Relaxed structures from a DFT study of HfI2 adsorbed on Hf/N-terminated HfN(100)

They can include metastable forms and reference structures, such as a clean host or a free molecule. Learned potentials proposed many of the starting structures, and made any amorphous part.

A slab (Hf41I2N40), relaxed in rev-vdW-DF2 with the first 40 atoms held:
83
Lattice="10.1277 0 0 0 10.1277 0 0 0 27.5" pbc="T T F"
N 0.01 0 6
Hf 5.074 0 6
N 3.048 1.013 6
Hf 8.112 1.013 6
Hf 1.023 2.026 6
N 6.087 2.026 6
Hf 4.061 3.038 6
N 9.125 3.038 6
N 2.035 4.051 6
Hf 7.099 4.051 6
Hf 0.01 5.064 6
N 5.074 5.064 6
Hf 3.048 6.077 6
N 8.112 6.077 6
N 1.023 7.089 6
Hf 6.087 7.089 6
N 4.061 8.102 6
Hf 9.125 8.102 6
Hf 2.035 9.115 6
N 7.099 9.115 6
Hf 0.01 0 8.265
N 5.074 0 8.265
Hf 3.048 1.013 8.265
N 8.112 1.013 8.265
N 1.023 2.026 8.265
Hf 6.087 2.026 8.265
N 4.061 3.038 8.265
Hf 9.125 3.038 8.265
Hf 2.035 4.051 8.265
N 7.099 4.051 8.265
N 0.01 5.064 8.265
Hf 5.074 5.064 8.265
N 3.048 6.077 8.265
Hf 8.112 6.077 8.265
Hf 1.023 7.089 8.265
N 6.087 7.089 8.265
Hf 4.061 8.102 8.265
N 9.125 8.102 8.265
N 2.035 9.115 8.265
Hf 7.099 9.115 8.265
Hf 8.112 1.013 10.519
Hf 1.032 2.037 10.518
Hf 4.054 3.062 10.524
Hf 7.084 4.058 10.52
Hf 0.038 5.069 10.521
Hf 6.059 7.084 10.521
Hf 9.141 8.096 10.52
Hf 2.043 9.091 10.524
Hf 5.065 10.116 10.519
N 0.016 0.003 10.557
N 3.049 1.013 10.566
N 6.082 2.023 10.558
N 9.125 3.045 10.559
N 2.04 4.052 10.576
N 5.07 5.068 10.556
Hf 3.049 6.077 10.643
N 8.113 6.077 10.56
N 1.027 7.085 10.556
N 4.057 8.101 10.575
N 7.1 9.109 10.559
Hf 0.006 0.006 12.702
Hf 3.049 1.013 12.709
Hf 6.092 2.019 12.702
Hf 9.115 3.03 12.7
Hf 8.112 6.077 12.7
Hf 7.11 9.123 12.7
N 8.113 1.013 12.845
N 4.071 3.002 12.789
Hf 2.016 4.013 12.83
N 7.135 4.034 12.797
Hf 5.124 5.037 12.801
N 10.104 5.047 12.783
N 3.049 6.077 12.823
Hf 0.973 7.116 12.801
N 6.121 7.107 12.783
Hf 4.081 8.14 12.83
N 9.091 8.119 12.797
N 2.027 9.152 12.789
N 5.077 0.009 12.856
N 1.02 2.017 12.856
Hf 3.049 6.078 14.911
I 5.428 4.906 15.828
I 0.67 7.25 15.827

A slab (Hf41I2N40), relaxed in rev-vdW-DF2 with the first 40 atoms held:
83
Lattice="10.1277 0 0 0 10.1277 0 0 0 27.5" pbc="T T F"
N 0.01 0 6
Hf 5.074 0 6
N 3.048 1.013 6
Hf 8.112 1.013 6
Hf 1.023 2.026 6
N 6.087 2.026 6
Hf 4.061 3.038 6
N 9.125 3.038 6
N 2.035 4.051 6
Hf 7.099 4.051 6
Hf 0.01 5.064 6
N 5.074 5.064 6
Hf 3.048 6.077 6
N 8.112 6.077 6
N 1.023 7.089 6
Hf 6.087 7.089 6
N 4.061 8.102 6
Hf 9.125 8.102 6
Hf 2.035 9.115 6
N 7.099 9.115 6
Hf 0.01 0 8.265
N 5.074 0 8.265
Hf 3.048 1.013 8.265
N 8.112 1.013 8.265
N 1.023 2.026 8.265
Hf 6.087 2.026 8.265
N 4.061 3.038 8.265
Hf 9.125 3.038 8.265
Hf 2.035 4.051 8.265
N 7.099 4.051 8.265
N 0.01 5.064 8.265
Hf 5.074 5.064 8.265
N 3.048 6.077 8.265
Hf 8.112 6.077 8.265
Hf 1.023 7.089 8.265
N 6.087 7.089 8.265
Hf 4.061 8.102 8.265
N 9.125 8.102 8.265
N 2.035 9.115 8.265
Hf 7.099 9.115 8.265
Hf 8.085 1.007 10.521
Hf 1.039 2.019 10.521
Hf 4.069 3.014 10.524
Hf 7.09 4.04 10.519
Hf 0.01 5.064 10.519
Hf 3.058 6.088 10.518
Hf 6.08 7.114 10.524
Hf 9.109 8.109 10.521
Hf 2.064 9.12 10.521
N 0.01 0 10.56
Hf 5.074 0 10.643
N 3.053 1.008 10.556
N 6.083 2.024 10.575
N 9.126 3.032 10.559
N 2.041 4.054 10.558
N 5.074 5.064 10.566
N 8.107 6.074 10.557
N 1.022 7.096 10.559
N 4.066 8.103 10.575
N 7.095 9.119 10.556
Hf 0.011 0 12.699
Hf 9.135 3.046 12.7
Hf 2.031 4.057 12.702
Hf 5.074 5.064 12.709
Hf 8.117 6.07 12.702
Hf 1.013 7.081 12.7
N 5.075 -0.001 12.823
Hf 3 1.039 12.801
N 8.147 1.03 12.784
N 0.989 2.042 12.796
Hf 6.106 2.064 12.829
N 4.052 3.075 12.789
N 0.01 5.064 12.845
N 6.096 7.053 12.788
Hf 4.042 8.064 12.83
N 9.16 8.085 12.797
N 2.002 9.097 12.783
Hf 7.15 9.089 12.801
N 7.103 4.06 12.856
N 3.046 6.068 12.856
Hf 5.076 0.003 14.911
I 2.692 1.165 15.827
I 7.45 8.95 15.828
